Relaxed structures from a DFT study of interstitial H in amorphous In-Zn oxide (In:Zn = 1:1)

They can include metastable forms and reference structures, such as a clean host or a free molecule. Learned potentials proposed many of the starting structures, and made any amorphous part.

A periodic cell (HIn36O90Zn36, charge -1), relaxed in r2SCAN:
163
Lattice="12.7562 0 0 0 12.7562 0 0 0 12.7562" pbc="T T T"
O 0.482 7.174 0.132
In 8.973 0.934 0.332
In 8.403 6.011 0.284
In 4.699 7.745 0.278
O 10.888 12.333 0.29
O 6.866 1.677 0.627
O 2.165 3.823 0.581
O 6.919 7.433 0.803
O 3.498 1.079 0.945
O 3.954 11.101 0.861
Zn 4.126 4.399 0.971
In 5.492 12.722 0.972
In 10.866 4.162 1.082
O 10.441 6.243 1.127
In 11.096 10.372 1.116
In 2.083 12.216 1.081
O 3.632 6.189 1.228
O 6.66 10.902 1.242
O 10.42 2.145 1.26
O 9.196 9.495 1.254
O 0.562 10.566 1.286
Zn 11.8 0.747 1.54
O 7.604 4.773 1.76
O 0.845 1.224 1.88
Zn 6.75 3.08 1.939
O 8.678 0.256 2.233
In 0.079 6.792 2.249
O 4.901 8.303 2.32
Zn 5.027 10.229 2.302
O 12.639 4.657 2.403
O 11.763 8.564 2.392
In 1.539 3.386 2.492
O 4.86 3.378 2.453
In 8.266 11.043 2.635
Zn 3.926 1.709 2.763
In 6.77 7.392 2.979
O 1.745 7.898 2.954
O 5.089 0.234 3.126
In 3.533 6.926 3.225
In 0.927 9.761 3.151
O 10.344 10.678 3.211
O 10.233 3.78 3.305
In 9.833 8.585 3.297
In 9.706 1.675 3.412
Zn 8.598 4.848 3.395
O 8.777 6.801 3.438
O 2.008 11.692 3.369
O 7.673 9.236 3.548
O 11.482 0.417 3.586
O 7.57 2.36 3.619
O 2.428 2.042 3.951
O 2.536 4.859 3.97
O 5.367 6.027 3.953
Zn 6.697 0.601 4.07
In 0.768 0.685 4.062
Zn 4.594 4.247 4.143
O 4.9 10.336 4.2
Zn 3.759 11.809 4.382
In 11.778 4.51 4.471
O 12.654 6.419 4.527
O 7.697 11.796 4.593
Zn 11.245 11.451 4.702
O 12.619 9.735 4.917
O 0.117 2.744 5.032
O 8.323 4.879 5.328
In 6.634 9.915 5.297
Zn 1.722 6.336 5.441
Zn 8.808 6.781 5.496
O 3.37 7.375 5.53
O 10.076 8.323 5.505
O 9.523 1.615 5.588
In 7.732 2.936 5.625
O 6.88 7.739 5.62
Zn 11.98 7.942 5.618
In 2.235 3.325 5.742
O 4.397 3.29 5.785
Zn 5.197 6.606 5.827
O 0.489 12.402 5.92
O 6.725 1.11 6.094
O 3.664 12.692 6.134
Zn 1.029 10.441 6.209
Zn 4.807 1.513 6.346
Zn 11.298 2.265 6.264
In 8.56 12.497 6.429
O 11.016 4.259 6.479
O 10.478 11.472 6.487
O 1.623 5.003 6.864
O 8.043 10.441 6.913
Zn 1.953 0.325 7.025
Zn 3.77 8.648 7.017
Zn 9.792 9.597 7.015
O 5.35 9.883 7.034
O 2.642 10.239 7.115
O 12.567 7.1 7.274
Zn 7.284 7.169 7.413
Zn 9.308 4.482 7.54
Zn 12.422 5.184 7.455
O 2.074 2.212 7.567
O 7.476 3.44 7.61
O 5.612 6.223 7.687
O 9.059 6.396 7.667
O 11.519 1.352 7.917
O 12.724 10.046 7.938
In 4.389 11.564 7.922
In 11.936 11.993 7.948
O 4.931 1.001 8.312
Zn 6.879 9.995 8.348
Zn 6.822 1.659 8.396
O 8.329 0.4 8.496
In 6.026 4.486 8.708
Zn 2.07 4.74 8.762
O 1.075 12.667 8.787
O 3.872 8.098 8.935
In 12.081 8.192 8.916
O 10.15 8.998 8.933
Zn 1.737 10.121 8.883
Zn 3.58 2.161 9.008
O 7.364 8.298 9.031
O 0.118 4.104 9.053
O 3.963 4.085 9.074
In 0.494 2.009 9.152
O 9.735 3.526 9.292
O 5.935 11.208 9.437
In 10.039 1.336 9.506
In 9.066 7.126 9.665
O 3.225 11.07 9.652
O 10.936 11.999 9.839
In 5.689 7.49 9.855
O 6.623 2.842 10.046
O 7.28 5.697 10.049
O 0.971 8.711 10.126
O 11.157 6.533 10.162
In 7.458 12.237 10.404
O 2.269 1.884 10.462
In 11.292 4.249 10.508
In 2.681 7.527 10.514
Zn 10.224 10.291 10.492
Zn 2.186 12.585 10.487
Zn 8.19 3.882 10.584
O 2.081 5.534 10.61
O 11.777 1.829 10.706
Zn 3.918 4.711 10.944
O 8.675 1.068 11.105
O 8.497 10.66 11.235
O 4.558 6.52 11.27
In 4.48 10.818 11.367
Zn 11.99 12.683 11.41
O 5.73 9.076 11.6
O 5.78 12.726 11.625
Zn 5.955 2.045 11.665
O 9.032 7.614 11.715
H 3.383 12.496 11.659
O 0.954 11.812 11.839
O 11.513 9.414 11.927
O 9.373 4.4 12.006
O 4.569 3.367 12.107
O 2.979 8.949 12.057
In 11.194 7.274 12.196
In 0.93 9.548 12.163
Zn 2.863 2.264 12.277
O 12.205 4.523 12.279
Zn 1.194 5.294 12.384
In 7.674 9.282 12.583

A periodic cell (HIn36O90Zn36, charge -1), relaxed in HSE06:
163
Lattice="12.7562 0 0 0 12.7562 0 0 0 12.7562" pbc="T T T"
O 0.444 7.107 0.153
In 8.969 0.938 0.346
In 8.407 6.011 0.288
In 4.677 7.767 0.27
O 10.891 12.316 0.302
O 6.872 1.677 0.637
O 2.167 3.823 0.599
O 6.922 7.438 0.785
O 3.501 1.066 0.94
O 3.963 11.105 0.871
Zn 4.124 4.401 0.977
In 5.491 12.724 0.971
In 10.871 4.153 1.065
O 10.432 6.216 1.105
In 11.095 10.362 1.129
In 2.099 12.203 1.091
O 3.669 6.201 1.242
O 10.412 2.148 1.259
O 9.19 9.508 1.258
O 0.561 10.55 1.289
O 6.677 10.924 1.255
Zn 11.79 0.744 1.547
O 7.613 4.78 1.759
O 0.848 1.195 1.872
Zn 6.755 3.087 1.952
O 8.7 0.252 2.24
In 0.082 6.786 2.259
O 4.909 8.319 2.302
Zn 5.051 10.244 2.311
O 12.637 4.653 2.399
O 11.745 8.54 2.393
In 1.53 3.394 2.495
O 4.862 3.381 2.458
In 8.274 11.045 2.646
Zn 3.931 1.709 2.756
In 6.77 7.405 2.941
O 1.745 7.89 2.961
O 5.101 0.242 3.122
In 0.929 9.748 3.143
In 3.55 6.956 3.215
O 10.347 10.669 3.213
O 10.245 3.774 3.306
In 9.827 8.59 3.304
In 9.711 1.679 3.413
Zn 8.618 4.858 3.392
O 8.758 6.817 3.426
O 2.012 11.675 3.364
O 11.485 0.427 3.59
O 7.59 2.366 3.626
O 7.666 9.237 3.551
O 2.41 2.051 3.925
O 5.375 6.054 3.941
In 0.775 0.676 4.036
O 2.532 4.864 3.965
Zn 6.714 0.604 4.069
Zn 4.57 4.271 4.133
O 4.924 10.346 4.209
Zn 3.764 11.803 4.393
In 11.782 4.497 4.469
O 12.653 6.397 4.526
O 7.71 11.796 4.601
Zn 11.25 11.456 4.704
O 12.635 9.72 4.901
O 0.124 2.75 5.027
O 8.345 4.874 5.333
In 6.643 9.917 5.305
Zn 1.751 6.304 5.412
Zn 8.771 6.801 5.485
O 3.382 7.381 5.518
O 10.078 8.319 5.498
O 9.528 1.61 5.583
In 7.761 2.932 5.626
Zn 11.982 7.925 5.613
In 2.224 3.312 5.739
O 6.899 7.755 5.665
O 4.364 3.274 5.758
Zn 5.213 6.628 5.817
O 0.492 12.411 5.89
O 6.737 1.123 6.088
O 3.664 12.689 6.146
Zn 1.007 10.456 6.213
Zn 4.814 1.513 6.344
Zn 11.306 2.259 6.269
In 8.562 12.5 6.435
O 11.026 4.253 6.472
O 10.479 11.481 6.491
O 1.627 4.993 6.856
O 8.041 10.452 6.916
Zn 1.94 0.326 7.019
Zn 3.759 8.66 7.02
Zn 9.787 9.6 7.006
O 5.346 9.9 7.036
O 2.631 10.243 7.109
O 12.547 7.099 7.288
Zn 12.435 5.178 7.447
Zn 9.313 4.498 7.528
Zn 7.273 7.145 7.456
O 2.061 2.213 7.567
O 7.465 3.449 7.599
O 5.597 6.21 7.683
O 9.054 6.403 7.696
O 11.515 1.341 7.923
O 12.709 10.053 7.936
In 4.393 11.572 7.922
In 11.922 11.991 7.964
O 4.932 1.008 8.306
Zn 6.872 9.995 8.346
Zn 6.828 1.666 8.396
O 8.338 0.408 8.5
In 6.025 4.486 8.704
Zn 2.074 4.733 8.76
O 1.061 12.662 8.775
O 3.857 8.085 8.942
In 12.079 8.194 8.916
O 10.155 8.989 8.937
Zn 1.736 10.128 8.872
Zn 3.573 2.163 9.002
O 0.119 4.092 9.056
O 3.972 4.084 9.079
O 7.343 8.302 9.058
In 0.49 1.999 9.158
O 9.748 3.524 9.291
O 5.947 11.233 9.432
In 10.042 1.335 9.515
O 3.237 11.075 9.641
In 9.061 7.143 9.677
O 10.928 11.983 9.84
In 5.669 7.499 9.858
O 6.632 2.849 10.047
O 7.261 5.705 10.028
O 0.961 8.721 10.121
O 11.153 6.54 10.185
In 7.469 12.233 10.412
O 2.268 1.865 10.462
In 11.288 4.269 10.494
In 2.665 7.534 10.519
Zn 10.211 10.281 10.496
Zn 2.181 12.576 10.487
Zn 8.194 3.913 10.558
O 2.081 5.547 10.606
O 11.781 1.797 10.69
Zn 3.921 4.729 10.941
O 8.698 1.031 11.12
O 8.475 10.636 11.223
O 4.553 6.541 11.272
In 4.503 10.861 11.353
Zn 11.977 12.669 11.415
O 5.705 9.105 11.619
O 5.806 12.728 11.635
Zn 5.965 2.061 11.674
O 9.03 7.615 11.719
H 3.403 12.464 11.679
O 0.957 11.805 11.847
O 11.522 9.408 11.948
O 9.36 4.417 11.996
O 4.561 3.376 12.103
O 2.934 8.92 12.074
In 0.926 9.587 12.145
In 11.183 7.287 12.209
Zn 2.864 2.267 12.282
O 12.207 4.42 12.262
Zn 1.163 5.265 12.368
In 7.666 9.288 12.593

A periodic cell (HIn36O90Zn36, charge -1), relaxed in r2SCAN:
163
Lattice="12.7562 0 0 0 12.7562 0 0 0 12.7562" pbc="T T T"
O 0.454 7.112 0.169
In 4.849 7.603 0.221
O 10.871 12.367 0.151
In 9.027 0.954 0.308
In 8.383 6.005 0.278
O 6.876 1.62 0.579
O 4.007 11.045 0.6
O 2.048 3.777 0.682
O 3.414 0.967 0.818
O 7.046 7.49 0.918
In 5.458 12.7 0.873
Zn 3.998 4.332 0.994
In 11.372 10.438 0.98
In 2.092 12.061 1.042
In 10.859 4.206 1.085
O 3.622 6.163 1.125
O 10.369 6.298 1.131
O 0.865 10.268 1.098
O 6.693 10.91 1.19
O 10.466 2.165 1.271
O 9.39 9.763 1.38
Zn 11.805 0.674 1.502
O 7.536 4.77 1.741
Zn 6.693 3.059 1.868
O 0.719 1.422 1.976
O 8.889 0.26 2.242
O 4.921 8.262 2.247
Zn 5.017 10.181 2.166
O 12.557 4.832 2.337
In 0.049 6.925 2.322
O 4.806 3.292 2.404
O 11.751 8.74 2.54
Zn 3.782 1.647 2.64
In 1.361 3.417 2.674
In 8.216 11.141 2.672
O 12.104 11.69 2.7
O 1.738 8.012 2.887
O 5.045 0.217 2.986
In 3.479 6.947 3.127
In 6.765 7.413 3.131
H 10.842 11.133 3.246
O 2.127 11.729 3.212
O 10.152 3.875 3.272
In 0.807 9.911 3.316
In 9.623 1.803 3.449
Zn 8.489 4.899 3.389
In 9.809 8.689 3.388
O 7.691 9.284 3.514
O 7.472 2.373 3.574
O 8.838 6.84 3.568
In 0.758 0.559 3.91
O 2.589 4.938 3.909
O 5.301 6.02 3.914
O 10.107 10.81 3.88
O 2.489 1.89 4.03
Zn 6.536 0.667 4.061
Zn 4.563 4.23 4.061
O 4.847 10.314 4.06
Zn 3.782 11.833 4.317
O 11.428 1.071 4.395
In 11.7 4.626 4.425
O 12.655 6.503 4.545
O 7.508 11.856 4.568
O 0.391 3.187 4.683
Zn 11.212 11.991 5.044
In 6.539 9.956 5.225
O 8.253 4.871 5.328
Zn 1.734 6.334 5.421
O 3.323 7.434 5.545
O 6.689 7.796 5.498
In 7.478 2.977 5.6
Zn 9.11 6.668 5.554
O 10.225 8.341 5.566
O 9.204 1.65 5.665
In 2.271 3.345 5.699
Zn 12.151 8.043 5.685
O 4.444 3.333 5.772
Zn 5.081 6.597 5.801
O 0.438 12.162 5.769
O 6.541 1.118 6.076
Zn 11.102 2.128 6.115
Zn 0.921 10.14 6.067
O 3.619 12.64 6.101
Zn 4.649 1.506 6.32
O 11.001 4.14 6.418
In 8.386 12.516 6.424
O 10.35 11.55 6.705
O 7.987 10.419 6.821
Zn 1.858 0.198 6.885
O 1.66 5.009 6.865
Zn 3.736 8.743 6.957
Zn 9.763 9.628 7.021
O 5.276 10.012 6.965
Zn 7.296 7.135 7.196
O 2.549 10.303 7.187
O 12.549 7.032 7.311
Zn 12.419 5.113 7.367
O 2.028 2.116 7.454
Zn 9.266 4.394 7.486
O 7.405 3.42 7.613
O 5.627 6.224 7.639
O 9.066 6.344 7.573
O 11.478 1.314 7.832
O 12.701 9.973 7.878
In 4.315 11.599 7.968
In 11.907 11.919 8.034
O 4.853 0.968 8.324
Zn 6.817 9.98 8.252
Zn 6.729 1.671 8.41
O 8.197 0.367 8.519
In 5.993 4.509 8.691
O 1.037 12.628 8.705
Zn 2.036 4.759 8.763
O 7.414 8.277 8.823
Zn 3.511 2.175 8.944
O 4.026 8.241 8.906
In 12.088 8.152 8.935
O 10.17 9.014 8.945
Zn 1.711 10.148 8.925
In 0.449 2.004 9.002
O 0.115 4.095 9.003
O 3.926 4.079 9.034
O 9.683 3.5 9.254
In 9.973 1.31 9.44
O 5.889 11.087 9.468
In 9.068 7.146 9.591
In 5.827 7.468 9.806
O 3.17 11.196 9.842
O 10.953 12.023 9.901
O 7.339 5.715 9.986
O 6.561 2.883 10.057
O 11.115 6.501 10.098
O 1.061 8.637 10.094
In 2.828 7.432 10.34
O 2.232 1.883 10.413
In 7.398 12.211 10.423
Zn 2.084 12.67 10.439
In 11.275 4.192 10.451
Zn 10.251 10.288 10.537
O 11.733 1.927 10.591
Zn 8.167 3.878 10.569
O 2.086 5.512 10.631
Zn 3.914 4.636 10.934
O 8.639 1.059 11.081
O 4.67 6.414 11.153
In 4.584 10.578 11.292
O 8.505 10.67 11.253
Zn 12.013 0.107 11.401
O 5.62 12.731 11.519
Zn 5.884 2.041 11.649
O 5.913 8.932 11.575
O 9.024 7.628 11.684
O 3.161 8.771 11.944
O 11.592 9.312 11.878
O 9.333 4.385 12.007
O 1.032 12.324 11.977
O 4.45 3.284 12.122
In 11.163 7.156 12.144
O 12.111 4.698 12.214
Zn 2.677 2.259 12.304
In 1.079 9.034 12.25
Zn 1.19 5.244 12.436
In 7.822 9.297 12.68

A periodic cell (HIn36O90Zn36, charge -1), relaxed in HSE06:
163
Lattice="12.7562 0 0 0 12.7562 0 0 0 12.7562" pbc="T T T"
O 0.419 7.089 0.171
In 4.797 7.631 0.221
O 10.873 12.365 0.161
In 9.021 0.957 0.316
In 8.377 5.99 0.268
O 6.878 1.626 0.584
O 4.034 11.041 0.583
O 2.048 3.78 0.701
O 3.408 0.943 0.825
O 7.032 7.487 0.858
In 5.467 12.708 0.875
Zn 3.99 4.329 1.005
In 11.374 10.443 0.989
In 2.126 12.009 1.023
In 10.87 4.201 1.077
O 10.352 6.267 1.095
O 0.862 10.248 1.093
O 3.652 6.167 1.157
O 6.715 10.929 1.197
O 10.439 2.177 1.265
O 9.39 9.764 1.377
Zn 11.793 0.683 1.506
O 7.532 4.786 1.745
Zn 6.696 3.068 1.883
O 0.676 1.468 1.996
O 8.894 0.258 2.244
O 4.924 8.28 2.229
Zn 5.065 10.197 2.182
O 12.553 4.847 2.334
In 0.073 6.922 2.334
O 4.807 3.293 2.417
O 11.741 8.711 2.532
Zn 3.788 1.639 2.645
In 1.345 3.427 2.683
In 8.229 11.138 2.679
O 12.107 11.674 2.699
O 1.746 8.008 2.886
O 5.067 0.217 2.979
In 6.769 7.409 3.017
In 3.496 6.967 3.131
H 10.843 11.112 3.242
O 2.138 11.723 3.183
O 10.173 3.867 3.273
In 0.798 9.901 3.323
In 9.634 1.801 3.446
Zn 8.521 4.896 3.386
In 9.802 8.682 3.367
O 8.797 6.852 3.49
O 7.669 9.272 3.497
O 7.499 2.378 3.58
In 0.77 0.547 3.878
O 2.6 4.967 3.905
O 5.337 6.058 3.895
O 10.112 10.793 3.867
O 2.471 1.898 4.013
Zn 6.567 0.659 4.055
Zn 4.55 4.261 4.056
O 4.893 10.319 4.077
Zn 3.787 11.814 4.315
O 11.434 1.075 4.383
In 11.699 4.628 4.429
O 12.665 6.487 4.55
O 7.533 11.843 4.576
O 0.406 3.224 4.68
Zn 11.235 11.986 5.027
In 6.576 9.932 5.236
O 8.271 4.864 5.331
Zn 1.777 6.316 5.412
Zn 8.848 6.79 5.511
O 3.37 7.433 5.54
O 10.165 8.342 5.54
In 7.513 2.969 5.602
O 6.856 7.767 5.578
O 9.212 1.637 5.661
In 2.264 3.339 5.7
O 4.408 3.32 5.749
Zn 12.056 7.955 5.699
O 0.46 12.186 5.737
Zn 5.157 6.62 5.771
O 6.554 1.127 6.062
Zn 11.107 2.117 6.118
Zn 0.945 10.163 6.068
O 3.62 12.627 6.104
Zn 4.659 1.499 6.313
O 11.019 4.128 6.408
In 8.396 12.518 6.427
O 10.364 11.556 6.691
O 7.991 10.44 6.837
Zn 1.854 0.212 6.88
O 1.664 5.006 6.866
Zn 3.749 8.722 6.985
Zn 9.763 9.637 7.007
O 5.291 9.997 6.962
O 2.568 10.288 7.206
O 12.526 7.024 7.335
Zn 9.274 4.441 7.443
Zn 12.432 5.097 7.368
Zn 7.247 7.107 7.361
O 2.014 2.122 7.458
O 7.383 3.433 7.601
O 5.576 6.196 7.623
O 9.05 6.372 7.604
O 11.479 1.302 7.84
O 12.7 9.979 7.87
In 4.321 11.589 7.954
In 11.898 11.915 8.042
O 4.851 0.963 8.31
Zn 6.816 9.979 8.257
Zn 6.729 1.678 8.401
O 8.206 0.38 8.519
In 5.973 4.505 8.682
O 1.027 12.621 8.702
Zn 2.039 4.744 8.765
Zn 3.505 2.161 8.946
O 4.045 8.218 8.937
In 12.092 8.159 8.94
O 7.401 8.305 8.918
O 10.183 9.012 8.945
Zn 1.706 10.16 8.93
In 0.443 1.996 9.007
O 0.115 4.082 9.011
O 3.927 4.066 9.048
O 9.693 3.507 9.234
In 9.974 1.317 9.441
O 5.895 11.117 9.458
In 9.082 7.159 9.6
O 3.183 11.206 9.844
In 5.825 7.486 9.887
O 10.953 12.015 9.898
O 7.299 5.73 9.962
O 6.56 2.886 10.052
O 11.119 6.515 10.127
O 1.052 8.641 10.098
In 2.82 7.44 10.348
O 2.225 1.875 10.414
In 11.267 4.191 10.443
In 7.408 12.215 10.421
Zn 2.07 12.665 10.441
Zn 8.167 3.908 10.521
Zn 10.238 10.289 10.536
O 11.726 1.915 10.576
O 2.085 5.528 10.625
Zn 3.91 4.643 10.938
O 8.659 1.029 11.09
O 4.654 6.422 11.183
O 8.486 10.659 11.243
In 4.606 10.624 11.28
Zn 12.007 0.1 11.402
O 5.643 12.724 11.53
O 5.879 8.963 11.597
Zn 5.891 2.058 11.655
O 9.013 7.63 11.681
O 11.585 9.311 11.9
O 9.312 4.399 11.98
O 3.122 8.751 11.959
O 1.037 12.338 11.996
O 4.436 3.284 12.125
O 12.115 4.608 12.207
In 11.135 7.181 12.154
Zn 2.671 2.25 12.323
In 1.056 8.997 12.265
Zn 1.166 5.219 12.419
In 7.817 9.303 12.675
